Relaxed structures from a DFT study of In on Ga's site at the threading edge (a-type) dislocation in GaN (P63mc)

They can include metastable forms and reference structures, such as a clean host or a free molecule. Learned potentials proposed many of the starting structures, and made any amorphous part.

The defect in the dipole's cell (Ga339InN340, charge -2), relaxed in r2SCAN:
680
Lattice="27.1054 0 -0.0001 1.511 27.6512 -0.0001 0 0 10.3674" pbc="T T T"
Ga 16.186 1.612 0.002
Ga 22.863 1.603 0.002
Ga 12.816 1.773 0.003
Ga 26.251 1.761 0.003
Ga 2.558 1.945 0.004
Ga 9.424 1.955 0.004
Ga 5.995 2.131 0.002
Ga 17.883 4.288 0.001
Ga 21.162 4.277 0
Ga 14.593 4.385 0
Ga 24.465 4.355 0
Ga 0.71 4.514 -0.001
Ga 4.122 4.741 0.006
Ga 7.866 4.758 0.006
Ga 19.523 7.013 0.001
Ga 22.718 7.036 0
Ga 16.337 7.074 0.001
Ga 25.908 7.148 0
Ga 13.168 7.209 0
Ga 1.946 7.354 0.001
Ga 10.043 7.403 0.002
Ga 17.976 9.809 0.001
Ga 21.074 9.777 0
Ga 14.911 9.939 0.004
Ga 24.162 9.854 0.002
Ga 27.195 10.042 0.004
Ga 11.897 10.13 0.005
Ga 3.012 10.375 0.001
Ga 8.969 10.415 0.003
Ga 16.491 12.682 -0.001
Ga 25.593 12.756 -0.001
Ga 13.502 12.893 0.002
Ga 1.443 13.055 0.001
Ga 10.527 13.122 0.005
Ga 4.452 13.264 0.005
Ga 7.515 13.284 0.006
Ga 12.077 15.86 0.005
Ga 2.898 15.971 0.005
Ga 9.046 16.012 0.008
Ga 5.97 16.053 0.008
Ga 13.675 18.605 0.001
Ga 1.294 18.684 0.001
Ga 10.61 18.746 0.008
Ga 4.389 18.795 0.007
Ga 7.506 18.815 0.008
Ga 15.408 21.31 0.008
Ga 26.665 21.36 0.008
Ga 2.721 21.5 0.005
Ga 9.098 21.548 0.007
Ga 12.27 21.457 0.006
Ga 5.909 21.564 0.007
Ga 17.451 23.897 0.002
Ga 24.621 23.92 0.002
Ga 14.099 24.098 0.003
Ga 27.993 24.125 0.003
Ga 10.789 24.241 0.004
Ga 4.215 24.258 0.004
Ga 7.506 24.296 0.005
Ga 15.929 26.668 0.003
Ga 26.153 26.675 0.003
Ga 2.454 26.858 0.004
Ga 12.542 26.852 0.004
Ga 5.839 27.006 0.004
Ga 9.172 27.004 0.004
N 17.977 9.812 1.947
N 21.077 9.777 1.945
N 24.17 9.856 1.946
N 27.212 10.05 1.947
N 3.037 10.374 1.93
N 8.943 10.417 1.932
N 5.989 10.649 1.908
N 19.525 12.558 1.93
N 22.573 12.579 1.93
N 16.499 12.696 1.941
N 25.585 12.768 1.939
N 13.506 12.91 1.947
N 1.439 13.063 1.94
N 10.531 13.132 1.945
N 4.44 13.29 1.936
N 7.527 13.311 1.938
N 21.037 15.29 1.895
N 18.039 15.418 1.924
N 24.029 15.463 1.924
N 15.075 15.678 1.94
N 26.981 15.777 1.937
N 12.081 15.876 1.947
N 2.892 15.987 1.943
N 9.055 16.028 1.948
N 5.972 16.066 1.947
N 19.568 18.097 1.881
N 22.49 18.116 1.88
N 16.674 18.435 1.921
N 25.382 18.495 1.919
N 13.667 18.621 1.946
N 1.302 18.696 1.944
N 18.519 21.156 1.933
N 23.533 21.181 1.933
N 19.521 1.525 1.965
N 16.189 1.586 1.969
N 22.861 1.574 1.968
N 26.256 1.734 1.968
N 12.812 1.752 1.969
N 2.565 1.921 1.971
N 9.417 1.935 1.972
N 5.995 2.099 1.979
N 17.882 4.275 1.963
N 21.164 4.261 1.963
N 24.473 4.336 1.965
N 14.586 4.371 1.966
N 0.732 4.5 1.968
N 11.241 4.539 1.969
N 4.169 4.714 1.977
N 7.817 4.733 1.978
N 19.524 7.006 1.956
N 22.732 7.029 1.956
N 16.324 7.071 1.958
N 25.955 7.144 1.958
N 13.12 7.21 1.961
N 2.093 7.361 1.958
N 9.892 7.414 1.959
N 5.212 7.798 1.959
N 6.78 7.808 1.959
N 14.905 9.949 1.951
N 11.877 10.142 1.951
N 4.392 18.802 1.951
N 7.51 18.822 1.953
N 10.613 18.758 1.952
N 15.432 21.31 1.962
N 26.638 21.354 1.961
N 2.712 21.494 1.958
N 9.102 21.546 1.96
N 12.281 21.457 1.959
N 5.909 21.56 1.959
N 17.477 23.888 1.971
N 24.594 23.906 1.971
N 14.105 24.077 1.964
N 27.988 24.098 1.964
N 4.214 24.238 1.965
N 10.792 24.225 1.965
N 7.507 24.282 1.965
N 19.347 26.451 1.973
N 22.718 26.451 1.973
N 15.925 26.644 1.968
N 26.157 26.645 1.967
N 2.456 26.829 1.968
N 12.541 26.828 1.968
N 5.836 26.982 1.971
N 9.175 26.982 1.971
N 21.03 23.604 2.104
Ga 19.907 19.944 2.385
Ga 22.149 19.963 2.384
Ga 21.036 17.102 2.539
Ga 17.85 0.658 2.592
Ga 21.193 0.658 2.592
Ga 14.468 0.826 2.596
Ga 24.589 0.824 2.596
Ga 0.892 1.009 2.598
Ga 11.081 1.011 2.598
Ga 4.31 1.181 2.596
Ga 7.679 1.182 2.596
Ga 16.218 3.432 2.595
Ga 19.521 3.371 2.594
Ga 22.83 3.418 2.595
Ga 12.882 3.59 2.597
Ga 26.185 3.568 2.597
Ga 2.483 3.758 2.602
Ga 9.498 3.775 2.602
Ga 5.995 3.975 2.603
Ga 17.91 6.119 2.595
Ga 21.134 6.104 2.595
Ga 14.688 6.215 2.596
Ga 24.372 6.177 2.595
Ga 0.527 6.335 2.596
Ga 11.45 6.379 2.596
Ga 3.817 6.536 2.598
Ga 8.176 6.557 2.6
Ga 19.52 8.849 2.595
Ga 16.404 8.915 2.597
Ga 22.648 8.87 2.595
Ga 25.754 8.983 2.598
Ga 13.325 9.056 2.6
Ga 1.699 9.188 2.602
Ga 10.293 9.247 2.603
Ga 4.611 9.555 2.597
Ga 7.378 9.571 2.597
Ga 21.057 11.614 2.589
Ga 17.982 11.652 2.592
Ga 24.128 11.695 2.592
Ga 14.946 11.797 2.596
Ga 27.15 11.897 2.595
Ga 11.947 11.996 2.598
Ga 3.006 12.198 2.598
Ga 8.974 12.24 2.599
Ga 5.988 12.406 2.599
Ga 19.515 14.388 2.576
Ga 22.57 14.409 2.577
Ga 16.499 14.539 2.589
Ga 25.581 14.609 2.588
Ga 13.525 14.764 2.593
Ga 1.437 14.899 2.593
Ga 10.529 14.967 2.598
Ga 4.447 15.097 2.6
Ga 7.507 15.117 2.601
Ga 18.056 17.255 2.562
Ga 24.013 17.299 2.562
Ga 15.127 17.532 2.584
Ga 26.939 17.621 2.584
Ga 12.109 17.716 2.596
Ga 2.866 17.812 2.597
Ga 5.954 17.888 2.6
Ga 9.049 17.853 2.6
Ga 16.939 20.255 2.585
Ga 25.125 20.307 2.585
Ga 1.151 20.518 2.598
Ga 13.824 20.452 2.597
Ga 4.323 20.629 2.598
Ga 10.674 20.588 2.598
Ga 7.503 20.651 2.598
Ga 19.126 22.884 2.613
Ga 22.939 22.905 2.613
Ga 15.734 23.119 2.588
Ga 26.345 23.159 2.589
Ga 2.579 23.318 2.593
Ga 12.416 23.284 2.593
Ga 5.87 23.391 2.595
Ga 9.138 23.378 2.595
Ga 21.031 25.514 2.606
Ga 17.589 25.711 2.591
Ga 24.483 25.725 2.592
Ga 14.194 25.902 2.595
Ga 27.897 25.919 2.596
Ga 4.174 26.073 2.595
Ga 7.506 26.121 2.595
Ga 10.83 26.061 2.595
N 17.913 6.123 4.549
N 21.128 6.11 4.548
N 14.711 6.215 4.549
N 24.348 6.181 4.548
N 0.448 6.326 4.546
N 11.534 6.366 4.547
N 3.562 6.494 4.527
N 8.438 6.514 4.528
N 19.517 8.84 4.54
N 16.404 8.903 4.541
N 22.643 8.861 4.539
N 13.341 9.039 4.542
N 25.741 8.969 4.539
N 1.663 9.167 4.537
N 10.333 9.222 4.54
N 4.539 9.539 4.509
N 7.453 9.555 4.51
N 17.969 11.629 4.531
N 21.056 11.593 4.528
N 24.14 11.672 4.53
N 14.937 11.777 4.538
N 27.159 11.879 4.535
N 11.941 11.973 4.541
N 3.005 12.19 4.529
N 8.979 12.231 4.531
N 5.99 12.369 4.519
N 19.5 14.349 4.509
N 22.588 14.371 4.509
N 16.489 14.522 4.527
N 25.594 14.594 4.526
N 13.512 14.74 4.538
N 1.449 14.884 4.532
N 10.519 14.952 4.539
N 4.456 15.078 4.534
N 7.5 15.099 4.536
N 21.039 17.012 4.456
N 18.075 17.244 4.492
N 23.999 17.29 4.492
N 15.134 17.51 4.531
N 26.934 17.605 4.529
N 12.108 17.702 4.543
N 2.867 17.801 4.54
N 9.045 17.843 4.544
N 5.952 17.88 4.543
N 20.243 19.862 4.461
N 21.818 19.874 4.46
N 17.095 20.241 4.535
N 24.972 20.297 4.534
N 17.843 0.695 4.56
N 21.199 0.696 4.56
N 14.466 0.853 4.56
N 24.591 0.856 4.559
N 0.892 1.038 4.562
N 11.08 1.036 4.562
N 4.315 1.215 4.567
N 7.673 1.214 4.567
N 19.52 3.391 4.556
N 22.83 3.441 4.556
N 16.217 3.453 4.557
N 12.887 3.606 4.558
N 26.179 3.589 4.557
N 2.471 3.773 4.565
N 9.511 3.786 4.566
N 5.996 4.035 4.578
N 13.874 20.446 4.552
N 28.207 20.517 4.551
N 4.308 20.632 4.551
N 10.687 20.587 4.552
N 7.502 20.653 4.551
N 19.184 22.937 4.58
N 22.885 22.96 4.579
N 15.755 23.132 4.555
N 26.325 23.175 4.554
N 2.573 23.335 4.555
N 12.421 23.297 4.556
N 5.868 23.405 4.556
N 9.138 23.39 4.556
N 21.032 25.58 4.586
N 17.592 25.741 4.559
N 24.481 25.759 4.558
N 14.195 25.926 4.56
N 27.896 25.948 4.559
N 4.177 26.1 4.561
N 7.505 26.142 4.56
N 10.826 26.085 4.561
Ga 4.884 7.717 5.093
Ga 7.11 7.731 5.094
Ga 19.654 18.108 5.145
Ga 22.409 18.127 5.147
Ga 19.521 1.543 5.185
Ga 16.189 1.607 5.185
Ga 22.86 1.598 5.185
Ga 12.819 1.769 5.187
Ga 26.248 1.756 5.187
Ga 2.556 1.941 5.188
Ga 9.426 1.951 5.188
Ga 5.995 2.128 5.185
Ga 17.883 4.288 5.185
Ga 21.161 4.276 5.184
Ga 14.594 4.384 5.184
Ga 24.464 4.354 5.184
Ga 0.709 4.513 5.183
Ga 11.264 4.547 5.183
Ga 4.121 4.74 5.19
Ga 7.867 4.757 5.19
Ga 19.523 7.014 5.184
Ga 22.718 7.037 5.184
Ga 16.337 7.075 5.184
Ga 25.908 7.149 5.183
Ga 13.169 7.21 5.184
Ga 1.944 7.355 5.185
Ga 10.044 7.403 5.186
Ga 17.976 9.811 5.185
Ga 21.074 9.779 5.184
Ga 14.913 9.945 5.187
Ga 24.162 9.856 5.186
Ga 27.192 10.048 5.188
Ga 11.898 10.131 5.189
Ga 3.011 10.377 5.185
Ga 8.97 10.416 5.186
Ga 5.99 10.575 5.175
Ga 19.52 12.555 5.18
Ga 22.578 12.577 5.18
Ga 16.499 12.698 5.183
Ga 25.585 12.771 5.183
Ga 13.504 12.897 5.186
Ga 1.441 13.059 5.186
Ga 10.529 13.123 5.189
Ga 4.45 13.266 5.189
Ga 7.515 13.286 5.19
Ga 21.038 15.275 5.17
Ga 18.056 15.434 5.171
Ga 24.014 15.48 5.172
Ga 15.081 15.666 5.182
Ga 26.978 15.77 5.182
Ga 12.081 15.862 5.189
Ga 2.894 15.973 5.189
Ga 9.047 16.013 5.193
Ga 5.969 16.054 5.192
Ga 16.733 18.411 5.184
Ga 25.327 18.474 5.185
Ga 13.698 18.602 5.19
Ga 1.273 18.681 5.19
Ga 10.621 18.745 5.193
Ga 4.38 18.794 5.192
Ga 7.507 18.815 5.193
Ga 18.852 21.079 5.171
Ga 23.208 21.104 5.17
Ga 15.56 21.281 5.181
Ga 26.514 21.33 5.181
Ga 12.325 21.448 5.188
Ga 2.668 21.491 5.188
Ga 9.112 21.545 5.19
Ga 5.896 21.561 5.189
Ga 21.032 23.679 5.203
Ga 17.508 23.884 5.186
Ga 24.564 23.905 5.186
Ga 14.131 24.077 5.186
Ga 27.961 24.103 5.186
Ga 4.204 24.249 5.187
Ga 10.801 24.232 5.187
Ga 7.506 24.291 5.188
Ga 19.339 26.482 5.186
Ga 22.726 26.484 5.186
Ga 15.936 26.658 5.188
Ga 26.145 26.664 5.188
Ga 2.447 26.848 5.188
Ga 12.549 26.843 5.188
Ga 5.836 27.001 5.187
Ga 9.174 26.999 5.187
N 19.572 18.105 7.04
N 22.487 18.125 7.042
N 17.882 4.276 7.147
N 21.164 4.262 7.146
N 24.473 4.337 7.148
N 14.585 4.372 7.149
N 19.524 7.007 7.14
N 22.732 7.029 7.14
N 16.323 7.071 7.142
N 25.955 7.145 7.142
N 13.12 7.211 7.144
N 2.093 7.361 7.141
N 9.892 7.414 7.143
N 5.212 7.798 7.142
N 6.78 7.808 7.142
N 17.977 9.813 7.13
N 21.077 9.778 7.128
N 14.905 9.949 7.134
N 24.17 9.857 7.129
N 11.877 10.142 7.134
N 27.212 10.051 7.13
N 3.037 10.374 7.114
N 8.943 10.417 7.115
N 5.989 10.649 7.092
N 19.525 12.559 7.115
N 22.574 12.581 7.114
N 16.5 12.698 7.122
N 25.584 12.77 7.12
N 13.506 12.91 7.131
N 1.439 13.063 7.124
N 10.531 13.132 7.128
N 4.44 13.291 7.12
N 7.527 13.312 7.121
N 21.037 15.293 7.089
N 18.041 15.424 7.1
N 24.027 15.469 7.099
N 15.075 15.678 7.125
N 26.982 15.778 7.121
N 12.082 15.876 7.131
N 2.892 15.987 7.127
N 9.056 16.029 7.131
N 5.972 16.066 7.13
N 16.678 18.432 7.116
N 25.378 18.492 7.116
N 13.67 18.618 7.13
N 1.299 18.694 7.128
N 4.391 18.801 7.134
N 7.51 18.821 7.136
N 10.614 18.757 7.135
N 18.553 21.132 7.066
N 23.5 21.156 7.065
N 15.449 21.305 7.12
N 26.622 21.349 7.119
N 2.707 21.493 7.135
N 9.104 21.545 7.14
N 12.286 21.456 7.136
N 5.907 21.559 7.14
N 17.459 23.893 7.142
N 24.613 23.91 7.141
N 14.103 24.075 7.144
N 27.99 24.095 7.144
N 4.215 24.237 7.147
N 10.791 24.224 7.147
N 7.507 24.281 7.148
N 19.521 1.525 7.151
N 16.187 1.589 7.151
N 22.862 1.577 7.151
N 26.257 1.735 7.151
N 12.812 1.753 7.152
N 2.565 1.921 7.155
N 9.417 1.935 7.155
N 5.995 2.099 7.162
N 0.732 4.5 7.151
N 11.241 4.539 7.153
N 4.169 4.714 7.161
N 7.817 4.733 7.162
N 21.031 23.631 7.197
N 19.334 26.46 7.152
N 22.732 26.461 7.152
N 15.923 26.645 7.152
N 26.159 26.646 7.151
N 2.457 26.828 7.15
N 12.541 26.827 7.151
N 5.836 26.982 7.154
N 9.175 26.982 7.154
Ga 21.036 17.117 7.729
Ga 17.846 0.663 7.779
Ga 21.197 0.662 7.779
Ga 14.467 0.827 7.779
Ga 24.591 0.826 7.779
Ga 0.893 1.009 7.781
Ga 11.08 1.011 7.781
Ga 4.31 1.181 7.779
Ga 7.678 1.182 7.779
Ga 16.217 3.434 7.779
Ga 19.521 3.371 7.778
Ga 22.831 3.42 7.779
Ga 12.881 3.59 7.78
Ga 26.186 3.569 7.78
Ga 2.483 3.758 7.785
Ga 9.498 3.775 7.785
Ga 5.995 3.975 7.786
Ga 17.91 6.119 7.779
Ga 21.134 6.104 7.778
Ga 14.688 6.216 7.78
Ga 24.372 6.178 7.779
Ga 0.527 6.336 7.779
Ga 11.45 6.379 7.78
Ga 3.817 6.536 7.781
Ga 8.176 6.557 7.783
Ga 19.52 8.85 7.778
Ga 16.404 8.916 7.781
Ga 22.648 8.871 7.779
Ga 25.755 8.983 7.782
Ga 13.325 9.056 7.783
Ga 1.699 9.188 7.785
Ga 10.292 9.247 7.787
Ga 4.611 9.555 7.781
Ga 7.378 9.571 7.781
Ga 21.057 11.615 7.772
Ga 17.981 11.653 7.775
Ga 24.129 11.696 7.775
Ga 14.947 11.798 7.779
Ga 27.15 11.898 7.778
Ga 11.947 11.996 7.782
Ga 3.006 12.198 7.781
Ga 8.974 12.24 7.783
Ga 5.988 12.406 7.783
Ga 19.512 14.39 7.763
Ga 22.574 14.412 7.763
Ga 16.503 14.542 7.771
Ga 25.578 14.612 7.771
Ga 13.525 14.764 7.778
Ga 1.437 14.899 7.779
Ga 10.529 14.967 7.782
Ga 4.447 15.097 7.784
Ga 7.507 15.118 7.785
Ga 18.073 17.262 7.767
Ga 23.997 17.306 7.768
Ga 15.128 17.53 7.777
Ga 26.939 17.619 7.778
Ga 12.11 17.716 7.781
Ga 2.865 17.812 7.782
Ga 5.954 17.888 7.783
Ga 9.05 17.853 7.783
Ga 19.894 19.931 7.784
Ga 22.163 19.952 7.785
Ga 16.954 20.258 7.777
Ga 25.109 20.311 7.776
Ga 1.143 20.52 7.771
Ga 13.832 20.454 7.77
Ga 4.321 20.629 7.777
Ga 10.676 20.588 7.777
Ga 7.503 20.651 7.779
Ga 19.075 22.862 7.754
Ga 22.99 22.885 7.753
Ga 15.723 23.113 7.77
Ga 26.356 23.152 7.771
Ga 2.581 23.317 7.774
Ga 12.413 23.283 7.774
Ga 5.87 23.39 7.777
Ga 9.137 23.377 7.777
Ga 21.032 25.541 7.763
Ga 17.584 25.711 7.778
Ga 24.488 25.725 7.779
Ga 14.193 25.901 7.777
Ga 27.899 25.919 7.777
Ga 4.175 26.072 7.778
Ga 7.506 26.121 7.778
Ga 10.83 26.061 7.778
N 21.038 17.044 9.648
N 19.581 19.779 9.617
N 22.485 19.807 9.618
N 17.836 0.706 9.746
N 21.206 0.708 9.746
N 14.462 0.862 9.743
N 24.595 0.865 9.742
N 0.896 1.046 9.745
N 11.077 1.043 9.745
N 4.316 1.219 9.75
N 19.52 3.394 9.74
N 22.832 3.446 9.74
N 16.215 3.457 9.74
N 12.886 3.609 9.741
N 26.18 3.592 9.741
N 2.473 3.776 9.749
N 9.51 3.789 9.749
N 17.913 6.123 9.732
N 21.128 6.11 9.732
N 14.71 6.216 9.732
N 24.349 6.182 9.731
N 0.448 6.327 9.729
N 11.533 6.366 9.73
N 3.563 6.494 9.711
N 8.437 6.514 9.712
N 19.517 8.838 9.723
N 16.404 8.901 9.725
N 22.643 8.859 9.722
N 13.338 9.036 9.725
N 25.741 8.967 9.722
N 1.665 9.164 9.72
N 10.332 9.222 9.723
N 4.54 9.537 9.693
N 7.453 9.554 9.694
N 17.969 11.626 9.715
N 21.056 11.59 9.711
N 24.14 11.669 9.714
N 14.93 11.767 9.72
N 27.166 11.868 9.718
N 11.938 11.971 9.725
N 3.008 12.187 9.712
N 8.978 12.23 9.715
N 5.991 12.367 9.703
N 19.5 14.346 9.695
N 22.588 14.368 9.694
N 16.468 14.494 9.708
N 25.614 14.566 9.707
N 13.503 14.734 9.722
N 1.458 14.878 9.717
N 10.515 14.949 9.723
N 4.46 15.075 9.717
N 7.5 15.097 9.719
N 18.014 17.176 9.686
N 24.057 17.222 9.687
N 15.099 17.498 9.718
N 26.968 17.593 9.715
N 12.091 17.697 9.726
N 2.883 17.796 9.723
N 9.039 17.84 9.727
N 5.957 17.877 9.726
N 16.819 20.26 9.715
N 25.248 20.319 9.713
N 13.775 20.45 9.726
N 1.199 20.521 9.725
N 4.339 20.631 9.73
N 10.654 20.586 9.731
N 7.501 20.652 9.732
N 18.992 22.883 9.703
N 23.077 22.911 9.702
N 15.695 23.153 9.741
N 26.385 23.198 9.74
N 2.595 23.344 9.739
N 12.398 23.305 9.739
N 5.874 23.408 9.739
N 9.132 23.394 9.739
N 21.033 25.654 9.72
N 17.58 25.754 9.746
N 24.493 25.773 9.746
N 14.183 25.942 9.742
N 27.908 25.965 9.741
N 4.182 26.107 9.744
N 7.505 26.147 9.743
N 10.821 26.092 9.744
N 7.672 1.218 9.75
N 5.996 4.037 9.762
Ga 4.885 7.716 10.277
Ga 7.111 7.731 10.278
Ga 21.038 15.294 10.338
Ga 19.594 18.107 10.318
Ga 22.464 18.134 10.318
Ga 16.706 18.417 10.338
Ga 25.351 18.48 10.338
Ga 18.547 21.059 10.341
Ga 23.516 21.091 10.341
In 21.031 23.517 10.302
Ga 19.521 1.545 10.366
Ga 11.263 4.548 10.366
Ga 5.99 10.575 10.359
Ga 19.522 12.553 10.362
Ga 22.576 12.575 10.362
Ga 18.033 15.402 10.357
Ga 24.037 15.449 10.357
Ga 15.074 15.66 10.361
Ga 26.984 15.764 10.361
Ga 19.344 26.489 10.364
Ga 22.722 26.492 10.364
